Relaxed structures from a DFT study of an adlayer of atomic Mo on Mo(111)

They can include metastable forms and reference structures, such as a clean host or a free molecule. Learned potentials proposed many of the starting structures, and made any amorphous part.

A slab (Mo95), relaxed in rev-vdW-DF2 with the first 42 atoms held:
95
Lattice="11.7814 0 0 -5.8907 10.203 0 0 0 25" pbc="T T F"
Mo 9.257 0.486 6
Mo 1.683 1.943 6
Mo 5.891 3.401 6
Mo -1.683 4.859 6
Mo 2.525 6.316 6
Mo 6.732 7.774 6
Mo -0.841 9.231 6
Mo 6.732 0.972 6.909
Mo -0.841 2.429 6.909
Mo 3.366 3.887 6.909
Mo 7.574 5.344 6.909
Mo 0 6.802 6.909
Mo 4.208 8.26 6.909
Mo -3.366 9.717 6.909
Mo 0 0 7.818
Mo 4.208 1.458 7.818
Mo 8.415 2.915 7.818
Mo 0.842 4.373 7.818
Mo 5.049 5.83 7.818
Mo -2.525 7.288 7.818
Mo 1.683 8.745 7.818
Mo 9.257 0.486 8.727
Mo 1.683 1.943 8.727
Mo 5.891 3.401 8.727
Mo -1.683 4.859 8.727
Mo 2.525 6.316 8.727
Mo 6.732 7.774 8.727
Mo -0.841 9.231 8.727
Mo 6.732 0.972 9.636
Mo -0.841 2.429 9.636
Mo 3.366 3.887 9.636
Mo 7.574 5.344 9.636
Mo 0 6.802 9.636
Mo 4.208 8.26 9.636
Mo -3.366 9.717 9.636
Mo 0 0 10.545
Mo 4.208 1.458 10.545
Mo 8.415 2.915 10.545
Mo 0.842 4.373 10.545
Mo 5.049 5.83 10.545
Mo -2.525 7.288 10.545
Mo 1.683 8.745 10.545
Mo 1.692 1.954 11.45
Mo 9.245 0.485 11.455
Mo 5.893 3.403 11.456
Mo -1.685 4.858 11.462
Mo 2.521 6.319 11.459
Mo 6.735 7.762 11.456
Mo -0.844 9.23 11.458
Mo 7.576 5.334 12.346
Mo 6.729 0.967 12.383
Mo -0.844 2.425 12.351
Mo 3.37 3.885 12.379
Mo -0.003 6.793 12.385
Mo 4.205 8.254 12.384
Mo -3.362 9.709 12.352
Mo 11.779 0 13.234
Mo 4.213 1.46 13.298
Mo 8.413 2.9 13.307
Mo 0.85 4.376 13.308
Mo 5.038 5.824 13.301
Mo -2.521 7.286 13.313
Mo 1.668 8.739 13.311
Mo 9.253 0.483 14.2
Mo 1.683 1.942 14.183
Mo 5.897 3.405 14.215
Mo -1.698 4.853 14.218
Mo 2.522 6.309 14.198
Mo 6.73 7.76 14.193
Mo -0.853 9.223 14.211
Mo -0.816 2.417 15.098
Mo 7.571 5.346 15.102
Mo -3.37 9.736 15.097
Mo 6.716 0.973 15.199
Mo 3.354 3.877 15.183
Mo 0.014 6.781 15.2
Mo 4.187 8.253 15.161
Mo 1.671 8.733 15.936
Mo 5.858 10.172 15.937
Mo 4.238 1.463 15.97
Mo 8.392 2.881 16.013
Mo 0.864 4.413 15.993
Mo 4.995 5.82 15.972
Mo -2.489 7.307 16.022
Mo 2.529 6.322 16.715
Mo 9.23 0.488 16.773
Mo 1.706 1.96 16.82
Mo 5.895 3.42 16.759
Mo -1.716 4.829 16.792
Mo 6.742 7.729 16.811
Mo -0.869 9.218 16.75
Mo 7.589 5.372 17.535
Mo -0.758 2.317 17.578
Mo -3.498 9.814 17.607
Mo -5.855 10.152 18.347

A slab (Mo95), relaxed in rev-vdW-DF2 with the first 42 atoms held:
95
Lattice="11.7814 0 0 -5.8907 10.203 0 0 0 25" pbc="T T F"
Mo 9.257 0.486 6
Mo 1.683 1.943 6
Mo 5.891 3.401 6
Mo -1.683 4.859 6
Mo 2.525 6.316 6
Mo 6.732 7.774 6
Mo -0.841 9.231 6
Mo 6.732 0.972 6.909
Mo -0.841 2.429 6.909
Mo 3.366 3.887 6.909
Mo 7.574 5.344 6.909
Mo 0 6.802 6.909
Mo 4.208 8.26 6.909
Mo -3.366 9.717 6.909
Mo 0 0 7.818
Mo 4.208 1.458 7.818
Mo 8.415 2.915 7.818
Mo 0.842 4.373 7.818
Mo 5.049 5.83 7.818
Mo -2.525 7.288 7.818
Mo 1.683 8.745 7.818
Mo 9.257 0.486 8.727
Mo 1.683 1.943 8.727
Mo 5.891 3.401 8.727
Mo -1.683 4.859 8.727
Mo 2.525 6.316 8.727
Mo 6.732 7.774 8.727
Mo -0.841 9.231 8.727
Mo 6.732 0.972 9.636
Mo -0.841 2.429 9.636
Mo 3.366 3.887 9.636
Mo 7.574 5.344 9.636
Mo 0 6.802 9.636
Mo 4.208 8.26 9.636
Mo -3.366 9.717 9.636
Mo 0 0 10.545
Mo 4.208 1.458 10.545
Mo 8.415 2.915 10.545
Mo 0.842 4.373 10.545
Mo 5.049 5.83 10.545
Mo -2.525 7.288 10.545
Mo 1.683 8.745 10.545
Mo 9.255 0.487 11.446
Mo 1.684 1.947 11.448
Mo 5.891 3.403 11.451
Mo -1.684 4.862 11.479
Mo 2.521 6.319 11.453
Mo 6.733 7.771 11.454
Mo -0.846 9.231 11.452
Mo -0.839 2.425 12.345
Mo 6.733 0.968 12.352
Mo 3.365 3.884 12.351
Mo 7.576 5.337 12.391
Mo 0.001 6.795 12.389
Mo 4.209 8.252 12.352
Mo -3.367 9.707 12.352
Mo 4.214 1.453 13.298
Mo 8.418 2.92 13.299
Mo 0.83 4.374 13.298
Mo 5.042 5.822 13.296
Mo -2.528 7.282 13.316
Mo 1.674 8.741 13.298
Mo 5.89 10.19 13.289
Mo 9.262 0.48 14.176
Mo 1.683 1.931 14.183
Mo 5.885 3.389 14.204
Mo -1.694 4.87 14.249
Mo 2.522 6.305 14.197
Mo 6.723 7.768 14.197
Mo -0.845 9.233 14.196
Mo 6.758 0.966 15.105
Mo -0.853 2.45 15.064
Mo 3.34 3.89 15.106
Mo 4.189 8.252 15.102
Mo -3.369 9.695 15.11
Mo 7.594 5.327 15.171
Mo -0.013 6.782 15.172
Mo -2.522 7.282 15.932
Mo 4.229 1.454 16.038
Mo 8.421 2.929 15.996
Mo 0.808 4.377 15.985
Mo 5.053 5.82 15.994
Mo 1.662 8.724 16.015
Mo 5.887 10.177 16.05
Mo 9.272 0.498 16.807
Mo 1.657 1.931 16.797
Mo 5.854 3.363 16.783
Mo 2.572 6.296 16.795
Mo 6.705 7.803 16.788
Mo -0.871 9.27 16.779
Mo -0.859 2.47 17.448
Mo 3.341 3.884 17.548
Mo 6.775 0.946 17.552
Mo 4.182 8.246 17.559
Mo -3.374 9.722 17.56

A slab (Mo95), relaxed in rev-vdW-DF2 with the first 42 atoms held:
95
Lattice="11.7814 0 0 -5.8907 10.203 0 0 0 25" pbc="T T F"
Mo 9.257 0.486 6
Mo 1.683 1.943 6
Mo 5.891 3.401 6
Mo -1.683 4.859 6
Mo 2.525 6.316 6
Mo 6.732 7.774 6
Mo -0.841 9.231 6
Mo 6.732 0.972 6.909
Mo -0.841 2.429 6.909
Mo 3.366 3.887 6.909
Mo 7.574 5.344 6.909
Mo 0 6.802 6.909
Mo 4.208 8.26 6.909
Mo -3.366 9.717 6.909
Mo 0 0 7.818
Mo 4.208 1.458 7.818
Mo 8.415 2.915 7.818
Mo 0.842 4.373 7.818
Mo 5.049 5.83 7.818
Mo -2.525 7.288 7.818
Mo 1.683 8.745 7.818
Mo 9.257 0.486 8.727
Mo 1.683 1.943 8.727
Mo 5.891 3.401 8.727
Mo -1.683 4.859 8.727
Mo 2.525 6.316 8.727
Mo 6.732 7.774 8.727
Mo -0.841 9.231 8.727
Mo 6.732 0.972 9.636
Mo -0.841 2.429 9.636
Mo 3.366 3.887 9.636
Mo 7.574 5.344 9.636
Mo 0 6.802 9.636
Mo 4.208 8.26 9.636
Mo -3.366 9.717 9.636
Mo 0 0 10.545
Mo 4.208 1.458 10.545
Mo 8.415 2.915 10.545
Mo 0.842 4.373 10.545
Mo 5.049 5.83 10.545
Mo -2.525 7.288 10.545
Mo 1.683 8.745 10.545
Mo -0.836 9.216 11.45
Mo 9.253 0.486 11.459
Mo 1.67 1.946 11.457
Mo 5.897 3.409 11.459
Mo -1.687 4.855 11.458
Mo 2.527 6.313 11.457
Mo 6.736 7.774 11.457
Mo 6.732 0.967 12.348
Mo -3.368 9.713 12.348
Mo -0.842 2.423 12.384
Mo 3.37 3.884 12.382
Mo 7.578 5.34 12.389
Mo -0.001 6.791 12.379
Mo 4.205 8.257 12.35
Mo 4.204 1.455 13.239
Mo -0.001 0.002 13.306
Mo 8.415 2.922 13.315
Mo 0.831 4.369 13.308
Mo 5.056 5.828 13.307
Mo -2.522 7.267 13.309
Mo 1.685 8.729 13.298
Mo 9.253 0.485 14.214
Mo 1.68 1.929 14.198
Mo 5.886 3.389 14.2
Mo -1.692 4.843 14.2
Mo 2.531 6.321 14.204
Mo 6.729 7.781 14.213
Mo -0.843 9.222 14.179
Mo 6.724 0.952 15.093
Mo 4.21 8.259 15.105
Mo -3.349 9.701 15.093
Mo -0.84 2.441 15.206
Mo 3.364 3.902 15.16
Mo 7.58 5.339 15.205
Mo -0.017 6.786 15.195
Mo 4.193 1.486 15.947
Mo 0.837 4.359 15.932
Mo 0.001 0.044 16.028
Mo 8.412 2.938 15.994
Mo 5.061 5.79 15.973
Mo -2.522 7.219 15.991
Mo 1.677 8.69 15.997
Mo -1.679 4.843 16.718
Mo 2.537 6.329 16.74
Mo 9.231 0.473 16.787
Mo 1.68 1.941 16.78
Mo 5.886 3.389 16.785
Mo 6.702 7.816 16.791
Mo -0.843 9.186 16.813
Mo 4.218 8.273 17.528
Mo 6.598 0.904 17.583
Mo -3.267 9.757 17.58
Mo 4.241 1.422 18.356

A slab (Mo98), relaxed in rev-vdW-DF2 with the first 42 atoms held:
98
Lattice="11.7814 0 0 -5.8907 10.203 0 0 0 25" pbc="T T F"
Mo 9.257 0.486 6
Mo 1.683 1.943 6
Mo 5.891 3.401 6
Mo -1.683 4.859 6
Mo 2.525 6.316 6
Mo 6.732 7.774 6
Mo -0.841 9.231 6
Mo 6.732 0.972 6.909
Mo -0.841 2.429 6.909
Mo 3.366 3.887 6.909
Mo 7.574 5.344 6.909
Mo 0 6.802 6.909
Mo 4.208 8.26 6.909
Mo -3.366 9.717 6.909
Mo 0 0 7.818
Mo 4.208 1.458 7.818
Mo 8.415 2.915 7.818
Mo 0.842 4.373 7.818
Mo 5.049 5.83 7.818
Mo -2.525 7.288 7.818
Mo 1.683 8.745 7.818
Mo 9.257 0.486 8.727
Mo 1.683 1.943 8.727
Mo 5.891 3.401 8.727
Mo -1.683 4.859 8.727
Mo 2.525 6.316 8.727
Mo 6.732 7.774 8.727
Mo -0.841 9.231 8.727
Mo 6.732 0.972 9.636
Mo -0.841 2.429 9.636
Mo 3.366 3.887 9.636
Mo 7.574 5.344 9.636
Mo 0 6.802 9.636
Mo 4.208 8.26 9.636
Mo -3.366 9.717 9.636
Mo 0 0 10.545
Mo 4.208 1.458 10.545
Mo 8.415 2.915 10.545
Mo 0.842 4.373 10.545
Mo 5.049 5.83 10.545
Mo -2.525 7.288 10.545
Mo 1.683 8.745 10.545
Mo 9.253 0.487 11.445
Mo 1.679 1.945 11.445
Mo 5.887 3.402 11.445
Mo -1.687 4.86 11.445
Mo 2.521 6.317 11.445
Mo 6.729 7.775 11.445
Mo -0.845 9.232 11.445
Mo 6.732 0.965 12.366
Mo -0.841 2.422 12.366
Mo 3.366 3.88 12.366
Mo 7.574 5.338 12.366
Mo 0 6.795 12.366
Mo 4.208 8.253 12.366
Mo -3.366 9.71 12.366
Mo 4.204 1.452 13.283
Mo 8.412 2.909 13.283
Mo 0.838 4.367 13.283
Mo 5.046 5.824 13.283
Mo -2.528 7.282 13.283
Mo 1.679 8.74 13.283
Mo 5.887 10.197 13.283
Mo 9.252 0.478 14.208
Mo 1.678 1.936 14.209
Mo 5.886 3.394 14.208
Mo -1.688 4.851 14.208
Mo 2.52 6.309 14.208
Mo 6.728 7.766 14.208
Mo -0.846 9.224 14.209
Mo 6.726 0.966 15.101
Mo -0.849 2.423 15.101
Mo 3.359 3.881 15.101
Mo 7.567 5.338 15.101
Mo -0.007 6.795 15.101
Mo 4.201 8.253 15.101
Mo -3.373 9.711 15.102
Mo 4.199 1.451 16.107
Mo 8.406 2.909 16.107
Mo 0.832 4.366 16.107
Mo 5.04 5.824 16.106
Mo -2.534 7.28 16.107
Mo 1.674 8.739 16.106
Mo 5.881 10.196 16.107
Mo 9.248 0.478 16.84
Mo 1.675 1.936 16.84
Mo 5.882 3.394 16.841
Mo -1.691 4.851 16.841
Mo 2.516 6.309 16.84
Mo 6.724 7.766 16.841
Mo -0.85 9.224 16.84
Mo 6.726 0.965 17.562
Mo -0.848 2.422 17.562
Mo 3.36 3.88 17.563
Mo 7.567 5.337 17.563
Mo -0.007 6.795 17.562
Mo 4.201 8.252 17.563
Mo -3.373 9.71 17.562

A slab (Mo98), relaxed in rev-vdW-DF2 with the first 42 atoms held:
98
Lattice="11.7814 0 0 -5.8907 10.203 0 0 0 25" pbc="T T F"
Mo 9.257 0.486 6
Mo 1.683 1.943 6
Mo 5.891 3.401 6
Mo -1.683 4.859 6
Mo 2.525 6.316 6
Mo 6.732 7.774 6
Mo -0.841 9.231 6
Mo 6.732 0.972 6.909
Mo -0.841 2.429 6.909
Mo 3.366 3.887 6.909
Mo 7.574 5.344 6.909
Mo 0 6.802 6.909
Mo 4.208 8.26 6.909
Mo -3.366 9.717 6.909
Mo 0 0 7.818
Mo 4.208 1.458 7.818
Mo 8.415 2.915 7.818
Mo 0.842 4.373 7.818
Mo 5.049 5.83 7.818
Mo -2.525 7.288 7.818
Mo 1.683 8.745 7.818
Mo 9.257 0.486 8.727
Mo 1.683 1.943 8.727
Mo 5.891 3.401 8.727
Mo -1.683 4.859 8.727
Mo 2.525 6.316 8.727
Mo 6.732 7.774 8.727
Mo -0.841 9.231 8.727
Mo 6.732 0.972 9.636
Mo -0.841 2.429 9.636
Mo 3.366 3.887 9.636
Mo 7.574 5.344 9.636
Mo 0 6.802 9.636
Mo 4.208 8.26 9.636
Mo -3.366 9.717 9.636
Mo 0 0 10.545
Mo 4.208 1.458 10.545
Mo 8.415 2.915 10.545
Mo 0.842 4.373 10.545
Mo 5.049 5.83 10.545
Mo -2.525 7.288 10.545
Mo 1.683 8.745 10.545
Mo 6.717 7.774 11.447
Mo -0.837 9.239 11.448
Mo 9.254 0.486 11.45
Mo 1.681 1.947 11.454
Mo 5.885 3.402 11.455
Mo -1.683 4.846 11.451
Mo 2.523 6.314 11.454
Mo 6.732 0.973 12.356
Mo -0.838 2.421 12.358
Mo 3.366 3.879 12.393
Mo 7.571 5.337 12.36
Mo 0.005 6.795 12.36
Mo 4.202 8.253 12.358
Mo -3.367 9.716 12.359
Mo -2.53 7.285 13.239
Mo 4.204 1.46 13.301
Mo 8.405 2.909 13.292
Mo 0.844 4.365 13.303
Mo 5.037 5.819 13.301
Mo 1.681 8.735 13.29
Mo -5.889 10.2 13.29
Mo 9.25 0.481 14.195
Mo 1.674 1.94 14.214
Mo 5.886 3.39 14.214
Mo -1.686 4.843 14.19
Mo 2.524 6.311 14.213
Mo 6.718 7.773 14.188
Mo -0.836 9.233 14.19
Mo 6.724 0.957 15.108
Mo -0.854 2.428 15.108
Mo 7.571 5.353 15.106
Mo -0.023 6.793 15.107
Mo 4.209 8.256 15.109
Mo -3.359 9.702 15.106
Mo 3.362 3.881 15.219
Mo 4.18 1.486 16.041
Mo 0.875 4.365 16.038
Mo 5.021 5.792 16.036
Mo -2.531 7.282 15.972
Mo 0.015 0.023 16.057
Mo 8.369 2.922 16.062
Mo 1.694 8.703 16.057
Mo 9.249 0.478 16.819
Mo 1.653 1.921 16.819
Mo 5.914 3.388 16.818
Mo 2.503 6.339 16.82
Mo -1.674 4.809 16.86
Mo 6.678 7.777 16.858
Mo -0.813 9.259 16.861
Mo 6.725 0.939 17.573
Mo -0.869 2.443 17.573
Mo 7.594 5.379 17.624
Mo -0.054 6.807 17.625
Mo 4.229 8.268 17.573
Mo -3.355 9.669 17.62
Mo -2.53 7.288 18.385

A slab (Mo98), relaxed in rev-vdW-DF2 with the first 42 atoms held:
98
Lattice="11.7814 0 0 -5.8907 10.203 0 0 0 25" pbc="T T F"
Mo 9.257 0.486 6
Mo 1.683 1.943 6
Mo 5.891 3.401 6
Mo -1.683 4.859 6
Mo 2.525 6.316 6
Mo 6.732 7.774 6
Mo -0.841 9.231 6
Mo 6.732 0.972 6.909
Mo -0.841 2.429 6.909
Mo 3.366 3.887 6.909
Mo 7.574 5.344 6.909
Mo 0 6.802 6.909
Mo 4.208 8.26 6.909
Mo -3.366 9.717 6.909
Mo 0 0 7.818
Mo 4.208 1.458 7.818
Mo 8.415 2.915 7.818
Mo 0.842 4.373 7.818
Mo 5.049 5.83 7.818
Mo -2.525 7.288 7.818
Mo 1.683 8.745 7.818
Mo 9.257 0.486 8.727
Mo 1.683 1.943 8.727
Mo 5.891 3.401 8.727
Mo -1.683 4.859 8.727
Mo 2.525 6.316 8.727
Mo 6.732 7.774 8.727
Mo -0.841 9.231 8.727
Mo 6.732 0.972 9.636
Mo -0.841 2.429 9.636
Mo 3.366 3.887 9.636
Mo 7.574 5.344 9.636
Mo 0 6.802 9.636
Mo 4.208 8.26 9.636
Mo -3.366 9.717 9.636
Mo 0 0 10.545
Mo 4.208 1.458 10.545
Mo 8.415 2.915 10.545
Mo 0.842 4.373 10.545
Mo 5.049 5.83 10.545
Mo -2.525 7.288 10.545
Mo 1.683 8.745 10.545
Mo 9.254 0.488 11.45
Mo 1.685 1.933 11.45
Mo -1.697 4.861 11.45
Mo 2.528 6.323 11.448
Mo -0.844 9.23 11.45
Mo 5.887 3.401 11.455
Mo 6.729 7.772 11.453
Mo 6.731 0.97 12.359
Mo -0.841 2.426 12.359
Mo 3.371 3.878 12.358
Mo 7.572 5.337 12.395
Mo -0.004 6.798 12.359
Mo 4.211 8.255 12.361
Mo -3.369 9.708 12.361
Mo 0.834 4.37 13.244
Mo 4.21 1.451 13.295
Mo 8.407 2.919 13.298
Mo 5.048 5.819 13.296
Mo -2.535 7.277 13.294
Mo 1.683 8.74 13.29
Mo 5.89 10.192 13.289
Mo 9.251 0.478 14.198
Mo 1.683 1.928 14.196
Mo 5.884 3.39 14.218
Mo -1.692 4.85 14.195
Mo 2.522 6.315 14.187
Mo 6.725 7.769 14.216
Mo -0.841 9.233 14.201
Mo 6.739 0.965 15.106
Mo -0.843 2.424 15.104
Mo 3.348 3.887 15.107
Mo -0.006 6.793 15.102
Mo 4.197 8.242 15.104
Mo -3.371 9.705 15.108
Mo 7.567 5.351 15.218
Mo 8.386 2.936 16.042
Mo 0.824 4.368 15.986
Mo 5.073 5.806 16.038
Mo -2.536 7.275 16.035
Mo 4.226 1.461 16.067
Mo 1.67 8.75 16.085
Mo 5.879 10.173 16.063
Mo 9.251 0.479 16.828
Mo 5.858 3.369 16.828
Mo -1.694 4.854 16.81
Mo 6.692 7.803 16.818
Mo -0.854 9.232 16.833
Mo 1.68 1.891 16.865
Mo 2.549 6.341 16.859
Mo 6.76 0.976 17.565
Mo -0.85 2.449 17.6
Mo 3.298 3.896 17.62
Mo -0.006 6.768 17.608
Mo 4.187 8.228 17.585
Mo -3.355 9.706 17.574
Mo 0.875 4.366 18.401

A slab (Mo98), relaxed in rev-vdW-DF2 with the first 42 atoms held:
98
Lattice="11.7814 0 0 -5.8907 10.203 0 0 0 25" pbc="T T F"
Mo 9.257 0.486 6
Mo 1.683 1.943 6
Mo 5.891 3.401 6
Mo -1.683 4.859 6
Mo 2.525 6.316 6
Mo 6.732 7.774 6
Mo -0.841 9.231 6
Mo 6.732 0.972 6.909
Mo -0.841 2.429 6.909
Mo 3.366 3.887 6.909
Mo 7.574 5.344 6.909
Mo 0 6.802 6.909
Mo 4.208 8.26 6.909
Mo -3.366 9.717 6.909
Mo 0 0 7.818
Mo 4.208 1.458 7.818
Mo 8.415 2.915 7.818
Mo 0.842 4.373 7.818
Mo 5.049 5.83 7.818
Mo -2.525 7.288 7.818
Mo 1.683 8.745 7.818
Mo 9.257 0.486 8.727
Mo 1.683 1.943 8.727
Mo 5.891 3.401 8.727
Mo -1.683 4.859 8.727
Mo 2.525 6.316 8.727
Mo 6.732 7.774 8.727
Mo -0.841 9.231 8.727
Mo 6.732 0.972 9.636
Mo -0.841 2.429 9.636
Mo 3.366 3.887 9.636
Mo 7.574 5.344 9.636
Mo 0 6.802 9.636
Mo 4.208 8.26 9.636
Mo -3.366 9.717 9.636
Mo 0 0 10.545
Mo 4.208 1.458 10.545
Mo 8.415 2.915 10.545
Mo 0.842 4.373 10.545
Mo 5.049 5.83 10.545
Mo -2.525 7.288 10.545
Mo 1.683 8.745 10.545
Mo 9.239 0.487 11.449
Mo 1.677 1.955 11.444
Mo 5.895 3.41 11.45
Mo -1.687 4.859 11.457
Mo 2.522 6.317 11.459
Mo 6.738 7.762 11.454
Mo -0.838 9.217 11.454
Mo 6.728 0.967 12.35
Mo -0.843 2.43 12.356
Mo 3.369 3.885 12.355
Mo 7.58 5.338 12.392
Mo -0.003 6.793 12.389
Mo 4.207 8.251 12.357
Mo -3.367 9.71 12.355
Mo 4.208 1.455 13.242
Mo 5.88 10.201 13.241
Mo 8.415 2.917 13.297
Mo 0.833 4.378 13.303
Mo 5.053 5.828 13.298
Mo -2.524 7.271 13.308
Mo 1.675 8.732 13.305
Mo 9.249 0.476 14.191
Mo 1.676 1.943 14.188
Mo 5.89 3.398 14.198
Mo -1.685 4.845 14.223
Mo 2.521 6.303 14.217
Mo 6.725 7.763 14.199
Mo -0.836 9.227 14.201
Mo 6.73 0.964 15.095
Mo -0.844 2.422 15.101
Mo 3.364 3.872 15.098
Mo 4.212 8.259 15.098
Mo -3.376 9.718 15.079
Mo 7.574 5.334 15.206
Mo -0.018 6.803 15.196
Mo 4.216 1.445 15.988
Mo 8.423 2.941 16.035
Mo 0.803 4.415 16.045
Mo 5.059 5.822 16.016
Mo -2.52 7.261 15.998
Mo 1.662 8.686 16.046
Mo 5.886 10.182 15.978
Mo 5.895 3.379 16.81
Mo -1.686 4.831 16.796
Mo 2.546 6.297 16.812
Mo 6.72 7.748 16.82
Mo -0.833 9.223 16.816
Mo 9.227 0.475 16.851
Mo 1.654 1.985 16.884
Mo 6.7 0.963 17.586
Mo -0.832 2.359 17.621
Mo 3.385 3.834 17.611
Mo 4.259 8.287 17.614
Mo -3.396 9.793 17.637
Mo -0.002 0.014 18.431
Mo 4.128 1.462 18.435

A slab (Mo100), relaxed in rev-vdW-DF2 with the first 42 atoms held:
100
Lattice="11.7814 0 0 -5.8907 10.203 0 0 0 25" pbc="T T F"
Mo 9.257 0.486 6
Mo 1.683 1.943 6
Mo 5.891 3.401 6
Mo -1.683 4.859 6
Mo 2.525 6.316 6
Mo 6.732 7.774 6
Mo -0.841 9.231 6
Mo 6.732 0.972 6.909
Mo -0.841 2.429 6.909
Mo 3.366 3.887 6.909
Mo 7.574 5.344 6.909
Mo 0 6.802 6.909
Mo 4.208 8.26 6.909
Mo -3.366 9.717 6.909
Mo 0 0 7.818
Mo 4.208 1.458 7.818
Mo 8.415 2.915 7.818
Mo 0.842 4.373 7.818
Mo 5.049 5.83 7.818
Mo -2.525 7.288 7.818
Mo 1.683 8.745 7.818
Mo 9.257 0.486 8.727
Mo 1.683 1.943 8.727
Mo 5.891 3.401 8.727
Mo -1.683 4.859 8.727
Mo 2.525 6.316 8.727
Mo 6.732 7.774 8.727
Mo -0.841 9.231 8.727
Mo 6.732 0.972 9.636
Mo -0.841 2.429 9.636
Mo 3.366 3.887 9.636
Mo 7.574 5.344 9.636
Mo 0 6.802 9.636
Mo 4.208 8.26 9.636
Mo -3.366 9.717 9.636
Mo 0 0 10.545
Mo 4.208 1.458 10.545
Mo 8.415 2.915 10.545
Mo 0.842 4.373 10.545
Mo 5.049 5.83 10.545
Mo -2.525 7.288 10.545
Mo 1.683 8.745 10.545
Mo 2.515 6.308 11.448
Mo -0.855 9.233 11.449
Mo 9.261 0.495 11.451
Mo 1.678 1.943 11.452
Mo 5.891 3.393 11.453
Mo -1.687 4.857 11.453
Mo 6.737 7.779 11.453
Mo 6.731 0.966 12.364
Mo -0.843 2.426 12.364
Mo 3.366 3.879 12.364
Mo 7.575 5.337 12.363
Mo -0.001 6.796 12.365
Mo 4.207 8.257 12.36
Mo -3.366 9.715 12.365
Mo 4.205 1.452 13.292
Mo 8.414 2.911 13.301
Mo 0.835 4.367 13.294
Mo 5.044 5.823 13.258
Mo -2.53 7.281 13.294
Mo 1.677 8.743 13.251
Mo 5.889 10.195 13.294
Mo 9.257 0.494 14.203
Mo 1.673 1.937 14.204
Mo 5.891 3.389 14.195
Mo -1.689 4.85 14.209
Mo 2.516 6.306 14.189
Mo 6.738 7.772 14.196
Mo -0.856 9.226 14.195
Mo 6.723 0.956 15.117
Mo -0.845 2.416 15.106
Mo 3.358 3.882 15.112
Mo 7.553 5.346 15.117
Mo 0.003 6.81 15.117
Mo 4.196 8.252 15.105
Mo -3.367 9.711 15.111
Mo 5.049 5.823 16.002
Mo 1.686 8.749 15.999
Mo 4.197 1.463 16.093
Mo 8.417 2.923 16.102
Mo 0.806 4.367 16.099
Mo -2.531 7.273 16.088
Mo 5.893 10.195 16.093
Mo 1.668 1.921 16.842
Mo 9.272 0.528 16.884
Mo 5.885 3.375 16.868
Mo -1.689 4.852 16.853
Mo 2.489 6.273 16.902
Mo 6.774 7.8 16.884
Mo -0.883 9.235 16.87
Mo 6.724 0.941 17.637
Mo -0.839 2.426 17.595
Mo 3.353 3.892 17.632
Mo 7.531 5.354 17.636
Mo 0.008 6.821 17.642
Mo -3.361 9.72 17.619
Mo 4.179 8.221 17.662
Mo 5.047 5.846 18.419
Mo 1.699 8.732 18.414

A slab (Mo100), relaxed in rev-vdW-DF2 with the first 42 atoms held:
100
Lattice="11.7814 0 0 -5.8907 10.203 0 0 0 25" pbc="T T F"
Mo 9.257 0.486 6
Mo 1.683 1.943 6
Mo 5.891 3.401 6
Mo -1.683 4.859 6
Mo 2.525 6.316 6
Mo 6.732 7.774 6
Mo -0.841 9.231 6
Mo 6.732 0.972 6.909
Mo -0.841 2.429 6.909
Mo 3.366 3.887 6.909
Mo 7.574 5.344 6.909
Mo 0 6.802 6.909
Mo 4.208 8.26 6.909
Mo -3.366 9.717 6.909
Mo 0 0 7.818
Mo 4.208 1.458 7.818
Mo 8.415 2.915 7.818
Mo 0.842 4.373 7.818
Mo 5.049 5.83 7.818
Mo -2.525 7.288 7.818
Mo 1.683 8.745 7.818
Mo 9.257 0.486 8.727
Mo 1.683 1.943 8.727
Mo 5.891 3.401 8.727
Mo -1.683 4.859 8.727
Mo 2.525 6.316 8.727
Mo 6.732 7.774 8.727
Mo -0.841 9.231 8.727
Mo 6.732 0.972 9.636
Mo -0.841 2.429 9.636
Mo 3.366 3.887 9.636
Mo 7.574 5.344 9.636
Mo 0 6.802 9.636
Mo 4.208 8.26 9.636
Mo -3.366 9.717 9.636
Mo 0 0 10.545
Mo 4.208 1.458 10.545
Mo 8.415 2.915 10.545
Mo 0.842 4.373 10.545
Mo 5.049 5.83 10.545
Mo -2.525 7.288 10.545
Mo 1.683 8.745 10.545
Mo 6.725 7.783 11.448
Mo -0.848 9.242 11.446
Mo 9.262 0.495 11.453
Mo 1.677 1.944 11.458
Mo 5.892 3.39 11.455
Mo -1.679 4.846 11.456
Mo 2.513 6.304 11.451
Mo 6.736 0.967 12.36
Mo -0.839 2.423 12.396
Mo 3.362 3.878 12.361
Mo 7.576 5.336 12.358
Mo -0.003 6.795 12.354
Mo 4.207 8.257 12.357
Mo -3.366 9.718 12.359
Mo 1.682 8.743 13.248
Mo 11.778 0.001 13.305
Mo 4.202 1.453 13.296
Mo 8.423 2.907 13.309
Mo 0.833 4.357 13.312
Mo 5.042 5.823 13.251
Mo -2.529 7.287 13.252
Mo 9.253 0.488 14.206
Mo 1.678 1.935 14.227
Mo 5.883 3.389 14.195
Mo -1.685 4.848 14.203
Mo 2.516 6.307 14.191
Mo 6.733 7.765 14.185
Mo -0.849 9.23 14.19
Mo 6.727 0.957 15.11
Mo 3.366 3.889 15.107
Mo 7.565 5.343 15.095
Mo -0.002 6.804 15.093
Mo 4.204 8.249 15.097
Mo -3.369 9.704 15.11
Mo -0.852 2.415 15.211
Mo 5.05 5.817 15.991
Mo -2.525 7.261 15.995
Mo 1.696 8.744 15.997
Mo 11.768 0.013 16.064
Mo 4.183 1.47 16.08
Mo 8.445 2.919 16.055
Mo 0.803 4.337 16.064
Mo 9.243 0.481 16.825
Mo 1.699 1.927 16.826
Mo -1.685 4.845 16.836
Mo 5.887 3.362 16.866
Mo 2.518 6.264 16.896
Mo 6.733 7.794 16.901
Mo -0.856 9.26 16.896
Mo 6.739 0.949 17.627
Mo 3.382 3.913 17.642
Mo -3.356 9.671 17.646
Mo 7.541 5.404 17.674
Mo -0.015 6.854 17.653
Mo 4.166 8.207 17.667
Mo 5.065 5.827 18.439
Mo -2.539 7.297 18.445
Mo 1.666 8.693 18.435
